Relaxed structures from a DFT study of HCOOH adsorbed on bare C54-TiSi2(001)

They can include metastable forms and reference structures, such as a clean host or a free molecule. Learned potentials proposed many of the starting structures, and made any amorphous part.

A slab (1 C, 2 H, 2 O, 64 Si and 32 Ti atoms), relaxed in r2SCAN+rVV10 with the first 48 atoms held:
101
Lattice="12.5473 0 0 -1.763 12.492 0 0 0 23" pbc="T T F"
Si 4.962 0.254 5
Ti 2.242 0.781 5
Si 12.07 1.307 5
Si 9.447 1.816 5
Ti 6.727 2.342 5
Si 4.008 2.869 5
Si 1.384 3.377 5
Ti 11.212 3.904 5
Si 8.493 4.43 5
Si 5.869 4.939 5
Ti 3.15 5.465 5
Si 0.43 5.992 5
Si 10.354 6.5 5
Ti 7.635 7.027 5
Si 4.915 7.553 5
Si 2.292 8.062 5
Ti -0.428 8.588 5
Si 9.4 9.115 5
Si 6.776 9.623 5
Ti 4.057 10.15 5
Si 1.337 10.676 5
Si -1.286 11.184 5
Ti 8.542 11.711 5
Si 5.822 12.238 5
Ti 0 0 7.127
Si 9.828 0.527 7.127
Si 7.204 1.035 7.127
Ti 4.485 1.562 7.127
Si 1.765 2.088 7.127
Si 11.689 2.596 7.127
Ti 8.97 3.123 7.127
Si 6.25 3.65 7.127
Si 3.627 4.158 7.127
Ti 0.907 4.684 7.127
Si 10.735 5.211 7.127
Si 8.112 5.719 7.127
Ti 5.392 6.246 7.127
Si 2.673 6.773 7.127
Si 0.049 7.281 7.127
Ti 9.877 7.808 7.127
Si 7.157 8.334 7.127
Si 4.534 8.842 7.127
Ti 1.815 9.369 7.127
Si -0.905 9.896 7.127
Si 9.019 10.404 7.127
Ti 6.299 10.931 7.127
Si 3.58 11.457 7.127
Si 0.956 11.965 7.127
Ti 6.261 0.003 9.238
Si 8.074 2.029 9.206
Ti 2.679 3.122 9.246
Ti -0.877 6.247 9.245
Ti 8.094 9.363 9.248
Si 3.536 0.578 9.293
Si 0.91 1.067 9.264
Ti 10.765 1.556 9.325
Si 5.423 2.57 9.326
Si -0.041 3.701 9.295
Si 9.885 4.179 9.282
Si 4.464 5.178 9.305
Si 1.857 5.672 9.296
Si 8.931 6.803 9.328
Si 6.303 7.322 9.255
Ti 3.604 7.81 9.315
Si 0.902 8.3 9.261
Si 10.824 8.789 9.292
Si 5.347 9.95 9.272
Si 2.718 10.436 9.26
Ti 0.023 10.934 9.349
Si 9.877 11.424 9.263
Si 7.243 11.92 9.284
Ti 7.173 4.701 9.386
Si 7.706 3.116 11.259
Si 11.262 0.056 11.387
Ti 8.581 0.749 11.383
Si 3.204 1.924 11.445
Ti 0.4 2.395 11.399
Si 10.26 2.998 11.391
Si 2.307 4.359 11.442
Si 4.154 6.402 11.39
Ti 1.417 6.981 11.402
Ti 5.753 8.653 11.37
Si 3.064 9.286 11.372
Si 0.538 9.414 11.383
Ti 10.377 10.093 11.391
Si 7.618 10.588 11.438
Si 4.971 11.282 11.422
Ti 2.206 11.75 11.392
Si -0.515 12.443 11.393
Si 5.861 1.189 11.456
Si -0.473 5.053 11.454
Ti 9.359 5.44 11.516
Si 6.688 6.253 11.495
Si 11.182 7.438 11.457
Si 8.464 8.142 11.454
Ti 5.062 3.882 11.587
O 6.113 4.237 13.216
C 6.822 5.404 13.24
O 8.302 5.142 13.397
H 8.423 4.375 13.975
H 6.549 6.019 14.109

A slab (1 C, 2 H, 2 O, 64 Si and 32 Ti atoms), relaxed in rev-vdW-DF2 with the first 48 atoms held:
101
Lattice="12.6175 0 0 -1.7729 12.5619 0 0 0 23.1288" pbc="T T F"
Si 4.99 0.255 5.028
Ti 2.255 0.785 5.028
Si 12.138 1.314 5.028
Si 9.5 1.826 5.028
Ti 6.765 2.355 5.028
Si 4.03 2.885 5.028
Si 1.392 3.396 5.028
Ti 11.275 3.926 5.028
Si 8.541 4.455 5.028
Si 5.902 4.967 5.028
Ti 3.168 5.496 5.028
Si 0.432 6.026 5.028
Si 10.412 6.536 5.028
Ti 7.678 7.066 5.028
Si 4.942 7.595 5.028
Si 2.305 8.107 5.028
Ti -0.43 8.636 5.028
Si 9.453 9.166 5.028
Si 6.814 9.677 5.028
Ti 4.08 10.207 5.028
Si 1.344 10.736 5.028
Si -1.293 11.247 5.028
Ti 8.59 11.777 5.028
Si 5.855 12.306 5.028
Ti 0 0 7.167
Si 9.883 0.53 7.167
Si 7.244 1.041 7.167
Ti 4.51 1.571 7.167
Si 1.775 2.1 7.167
Si 11.755 2.611 7.167
Ti 9.02 3.141 7.167
Si 6.285 3.67 7.167
Si 3.647 4.181 7.167
Ti 0.912 4.71 7.167
Si 10.795 5.24 7.167
Si 8.157 5.751 7.167
Ti 5.422 6.281 7.167
Si 2.688 6.811 7.167
Si 0.049 7.322 7.167
Ti 9.932 7.852 7.167
Si 7.197 8.381 7.167
Si 4.559 8.892 7.167
Ti 1.825 9.421 7.167
Si -0.91 9.951 7.167
Si 9.069 10.462 7.167
Ti 6.334 10.992 7.167
Si 3.6 11.521 7.167
Si 0.961 12.032 7.167
Ti 6.303 -0.001 9.29
Si 3.562 0.578 9.341
Si 0.902 1.068 9.313
Si 8.099 2.088 9.29
Ti 2.7 3.135 9.293
Si -0.038 3.714 9.339
Si 9.945 4.201 9.334
Si 4.498 5.215 9.342
Si 1.862 5.698 9.338
Ti -0.876 6.284 9.301
Si 6.348 7.337 9.304
Si 0.922 8.356 9.312
Si 10.877 8.85 9.336
Ti 8.136 9.424 9.301
Si 5.39 9.999 9.325
Si 2.725 10.494 9.312
Si 9.934 11.497 9.313
Si 7.275 11.997 9.334
Ti 10.807 1.574 9.382
Si 5.451 2.577 9.358
Ti 7.221 4.72 9.434
Si 8.996 6.836 9.361
Ti 3.635 7.844 9.391
Ti 0.023 10.992 9.382
Si 11.329 0.08 11.448
Ti 8.61 0.781 11.426
Ti 0.378 2.389 11.447
Ti 1.452 7.03 11.439
Ti 5.804 8.673 11.415
Si 3.101 9.354 11.444
Si 0.537 9.489 11.449
Ti 10.432 10.163 11.443
Ti 2.223 11.825 11.444
Si -0.491 12.489 11.447
Si 5.914 1.218 11.491
Si 3.13 1.931 11.524
Si 10.225 3.006 11.464
Si 7.624 3.215 11.5
Ti 4.994 3.866 11.525
Si 2.275 4.363 11.508
Si -0.413 5.043 11.495
Ti 9.505 5.527 11.533
Si 4.206 6.388 11.482
Si 11.287 7.534 11.504
Si 8.525 8.164 11.489
Si 7.641 10.668 11.501
Si 5.011 11.339 11.503
Si 6.742 6.217 11.556
O 6.746 3.901 13
C 7.09 5.255 13.241
O 8.54 5.353 13.489
H 8.812 4.673 14.14
H 6.561 5.593 14.148

A slab (1 C, 2 H, 2 O, 64 Si and 32 Ti atoms), relaxed in vdW-DF2 with the first 48 atoms held:
101
Lattice="12.8861 0 0 -1.8106 12.8293 0 0 0 23.621" pbc="T T F"
Si 5.096 0.261 5.135
Ti 2.303 0.802 5.135
Si 12.396 1.342 5.135
Si 9.702 1.865 5.135
Ti 6.909 2.405 5.135
Si 4.116 2.946 5.135
Si 1.421 3.468 5.135
Ti 11.515 4.009 5.135
Si 8.722 4.55 5.135
Si 6.028 5.072 5.135
Ti 3.235 5.613 5.135
Si 0.442 6.154 5.135
Si 10.634 6.676 5.135
Ti 7.841 7.217 5.135
Si 5.048 7.757 5.135
Si 2.354 8.28 5.135
Ti -0.44 8.82 5.135
Si 9.654 9.361 5.135
Si 6.959 9.883 5.135
Ti 4.166 10.424 5.135
Si 1.373 10.964 5.135
Si -1.321 11.486 5.135
Ti 8.773 12.027 5.135
Si 5.979 12.568 5.135
Ti 0 0 7.319
Si 10.093 0.541 7.319
Si 7.399 1.063 7.319
Ti 4.606 1.604 7.319
Si 1.813 2.144 7.319
Si 12.005 2.666 7.319
Ti 9.212 3.207 7.319
Si 6.419 3.749 7.319
Si 3.725 4.27 7.319
Ti 0.931 4.811 7.319
Si 11.025 5.352 7.319
Si 8.331 5.873 7.319
Ti 5.538 6.415 7.319
Si 2.745 6.956 7.319
Si 0.05 7.478 7.319
Ti 10.144 8.019 7.319
Si 7.35 8.559 7.319
Si 4.656 9.081 7.319
Ti 1.864 9.622 7.319
Si -0.929 10.163 7.319
Si 9.262 10.685 7.319
Ti 6.469 11.226 7.319
Si 3.677 11.766 7.319
Si 0.982 12.288 7.319
Si 0.845 1.135 9.437
Si 8.272 2.138 9.446
Si 1.017 8.508 9.447
Si 10.963 9.136 9.446
Si 3.76 0.477 9.455
Si -0.059 3.852 9.487
Si 10.152 4.273 9.539
Si 4.588 5.333 9.547
Si 1.909 5.79 9.482
Si 6.483 7.509 9.476
Ti 8.273 9.634 9.509
Si 5.464 10.238 9.489
Si 2.767 10.658 9.524
Ti -0.004 11.238 9.539
Si 10.113 11.803 9.527
Si 7.479 12.238 9.518
Ti 4.652 12.823 9.464
Ti 11.063 1.611 9.598
Si 5.563 2.582 9.636
Ti 2.782 3.155 9.578
Ti 7.372 4.833 9.627
Ti 11.955 6.466 9.574
Si 9.177 6.996 9.584
Ti 3.689 8.009 9.584
Si 2.141 0.496 11.429
Si -0.301 9.13 11.392
Ti 8.844 0.812 11.568
Ti 0.406 2.493 11.604
Ti 1.443 7.156 11.613
Ti 5.766 8.863 11.566
Ti 10.314 10.303 11.628
Ti 2.564 12.087 11.639
Si 10.378 3.075 11.71
Si 7.784 3.253 11.692
Ti 5.064 3.951 11.748
Si 2.223 4.67 11.695
Si -0.338 4.992 11.71
Ti 9.688 5.619 11.703
Si 4.338 6.517 11.706
Si 2.668 9.495 11.718
Si 5.223 11.577 11.749
Si 12.366 0.051 11.762
Si 6.212 1.128 11.843
Si 6.843 6.415 11.8
Si 7.624 10.992 11.826
Si 8.318 8.689 12.072
Si 2.958 2.568 12.516
Si 11.763 7.095 12.484
O 6.848 3.997 13.189
C 7.176 5.371 13.463
O 8.65 5.494 13.701
H 8.935 4.879 14.405
H 6.663 5.665 14.382

A slab (1 C, 2 H, 2 O, 64 Si and 32 Ti atoms), relaxed in optB88-vdW with the first 48 atoms held:
101
Lattice="12.6778 0 0 -1.7814 12.6219 0 0 0 23.2392" pbc="T T F"
Si 5.014 0.257 5.052
Ti 2.265 0.789 5.052
Si 12.195 1.321 5.052
Si 9.545 1.835 5.052
Ti 6.797 2.366 5.052
Si 4.05 2.899 5.052
Si 1.398 3.412 5.052
Ti 11.329 3.945 5.052
Si 8.581 4.476 5.052
Si 5.93 4.99 5.052
Ti 3.183 5.522 5.052
Si 0.434 6.054 5.052
Si 10.462 6.568 5.052
Ti 7.714 7.1 5.052
Si 4.966 7.632 5.052
Si 2.316 8.146 5.052
Ti -0.433 8.677 5.052
Si 9.498 9.21 5.052
Si 6.847 9.723 5.052
Ti 4.099 10.256 5.052
Si 1.351 10.787 5.052
Si -1.299 11.3 5.052
Ti 8.631 11.833 5.052
Si 5.883 12.365 5.052
Ti 0 0 7.201
Si 9.93 0.532 7.201
Si 7.279 1.046 7.201
Ti 4.532 1.578 7.201
Si 1.783 2.11 7.201
Si 11.811 2.623 7.201
Ti 9.063 3.156 7.201
Si 6.315 3.688 7.201
Si 3.665 4.201 7.201
Ti 0.916 4.733 7.201
Si 10.847 5.265 7.201
Si 8.196 5.779 7.201
Ti 5.448 6.311 7.201
Si 2.701 6.843 7.201
Si 0.049 7.357 7.201
Ti 9.98 7.889 7.201
Si 7.231 8.421 7.201
Si 4.581 8.934 7.201
Ti 1.834 9.466 7.201
Si -0.914 9.999 7.201
Si 9.113 10.512 7.201
Ti 6.364 11.045 7.201
Si 3.617 11.576 7.201
Si 0.966 12.089 7.201
Ti 6.333 -0.001 9.325
Si 8.136 2.099 9.325
Ti 2.712 3.152 9.327
Ti -0.88 6.314 9.331
Si 6.38 7.37 9.34
Ti 8.176 9.467 9.335
Si 3.579 0.591 9.38
Si 0.896 1.077 9.352
Ti 10.856 1.581 9.438
Si 5.479 2.583 9.403
Si -0.044 3.748 9.382
Si 9.992 4.227 9.376
Si 4.522 5.233 9.382
Si 1.876 5.715 9.377
Si 9.036 6.874 9.409
Ti 3.654 7.882 9.446
Si 0.934 8.394 9.351
Si 10.931 8.881 9.378
Si 5.414 10.055 9.366
Si 2.733 10.55 9.352
Ti 0.022 11.045 9.434
Si 9.986 11.547 9.354
Si 7.313 12.044 9.377
Ti 7.255 4.743 9.478
Ti 5.81 8.709 11.445
Si 11.408 0.046 11.502
Ti 8.668 0.787 11.457
Ti 0.353 2.409 11.475
Si 10.244 3.043 11.513
Si 7.659 3.22 11.549
Si 4.246 6.388 11.53
Ti 1.49 7.062 11.466
Si 8.545 8.228 11.55
Si 3.095 9.436 11.5
Si 0.539 9.502 11.5
Ti 10.489 10.194 11.476
Ti 2.226 11.9 11.475
Si -0.49 12.587 11.499
Si 5.965 1.197 11.553
Si 3.102 1.989 11.606
Ti 5.015 3.871 11.566
Si 2.277 4.362 11.572
Si -0.411 5.12 11.567
Ti 9.556 5.564 11.577
Si 6.769 6.257 11.613
Si 11.381 7.527 11.58
Si 7.668 10.694 11.561
Si 5.044 11.411 11.564
O 6.787 3.918 13.04
C 7.121 5.278 13.287
O 8.576 5.385 13.534
H 8.852 4.712 14.187
H 6.597 5.599 14.198

The free adsorbate (1 C, 2 H and 2 O atoms), relaxed in optB88-vdW:
5
pbc="F F F"
O 0.714 -0.674 -0.038
C -0.395 0.083 0.134
O -0.527 1.217 -0.249
H 1.363 -0.125 -0.523
H -1.156 -0.501 0.677

A slab (64 Si and 32 Ti atoms), relaxed in vdW-DF2 with the first 48 atoms held:
96
Lattice="12.8861 0 0 -1.8106 12.8293 0 0 0 23.621" pbc="T T F"
Si 5.096 0.261 5.135
Ti 2.303 0.802 5.135
Si 12.396 1.342 5.135
Si 9.702 1.865 5.135
Ti 6.909 2.405 5.135
Si 4.116 2.946 5.135
Si 1.421 3.468 5.135
Ti 11.515 4.009 5.135
Si 8.722 4.55 5.135
Si 6.028 5.072 5.135
Ti 3.235 5.613 5.135
Si 0.442 6.154 5.135
Si 10.634 6.676 5.135
Ti 7.841 7.217 5.135
Si 5.048 7.757 5.135
Si 2.354 8.28 5.135
Ti -0.44 8.82 5.135
Si 9.654 9.361 5.135
Si 6.959 9.883 5.135
Ti 4.166 10.424 5.135
Si 1.373 10.964 5.135
Si -1.321 11.486 5.135
Ti 8.773 12.027 5.135
Si 5.979 12.568 5.135
Ti 0 0 7.319
Si 10.093 0.541 7.319
Si 7.399 1.063 7.319
Ti 4.606 1.604 7.319
Si 1.813 2.144 7.319
Si 12.005 2.666 7.319
Ti 9.212 3.207 7.319
Si 6.419 3.749 7.319
Si 3.725 4.27 7.319
Ti 0.931 4.811 7.319
Si 11.025 5.352 7.319
Si 8.331 5.873 7.319
Ti 5.538 6.415 7.319
Si 2.745 6.956 7.319
Si 0.05 7.478 7.319
Ti 10.144 8.019 7.319
Si 7.35 8.559 7.319
Si 4.656 9.081 7.319
Ti 1.864 9.622 7.319
Si -0.929 10.163 7.319
Si 9.262 10.685 7.319
Ti 6.469 11.226 7.319
Si 3.677 11.766 7.319
Si 0.982 12.288 7.319
Si 0.858 1.112 9.434
Si 6.397 7.525 9.436
Si 3.765 0.506 9.5
Si 8.393 2.092 9.461
Si 5.419 2.7 9.478
Si -0.063 3.844 9.473
Si 10.116 4.222 9.545
Ti 7.357 4.823 9.522
Si 4.576 5.391 9.525
Si 1.949 5.804 9.517
Si 9.302 6.922 9.501
Si 1.044 8.506 9.46
Si 10.957 9.113 9.478
Si 5.473 10.258 9.474
Si 2.769 10.638 9.545
Ti 0.009 11.237 9.522
Si 10.116 11.806 9.526
Si 7.487 12.22 9.518
Ti 6.439 0.04 9.583
Ti 11.074 1.594 9.587
Ti 2.756 3.182 9.576
Ti -0.91 6.455 9.583
Ti 3.725 8.009 9.588
Ti 8.294 9.597 9.575
Si 7.055 2.709 11.374
Si -0.293 9.125 11.376
Si 2.029 0.403 11.465
Si 7.564 6.814 11.47
Ti 8.804 0.745 11.626
Ti 0.38 2.474 11.564
Ti 4.838 3.944 11.635
Ti 9.841 5.643 11.631
Ti 1.45 7.157 11.624
Ti 5.922 8.89 11.564
Ti 10.376 10.356 11.634
Ti 2.493 12.057 11.634
Si 12.242 0.102 11.745
Si 10.266 3.035 11.721
Si -0.334 4.945 11.7
Si 4.894 6.519 11.744
Si 2.904 9.446 11.72
Si 5.208 11.362 11.701
Si 2.139 4.659 11.771
Si 7.681 11.075 11.769
Si 6.312 0.651 12.526
Si 2.851 2.517 12.514
Si 11.846 7.064 12.527
Si 8.391 8.93 12.513
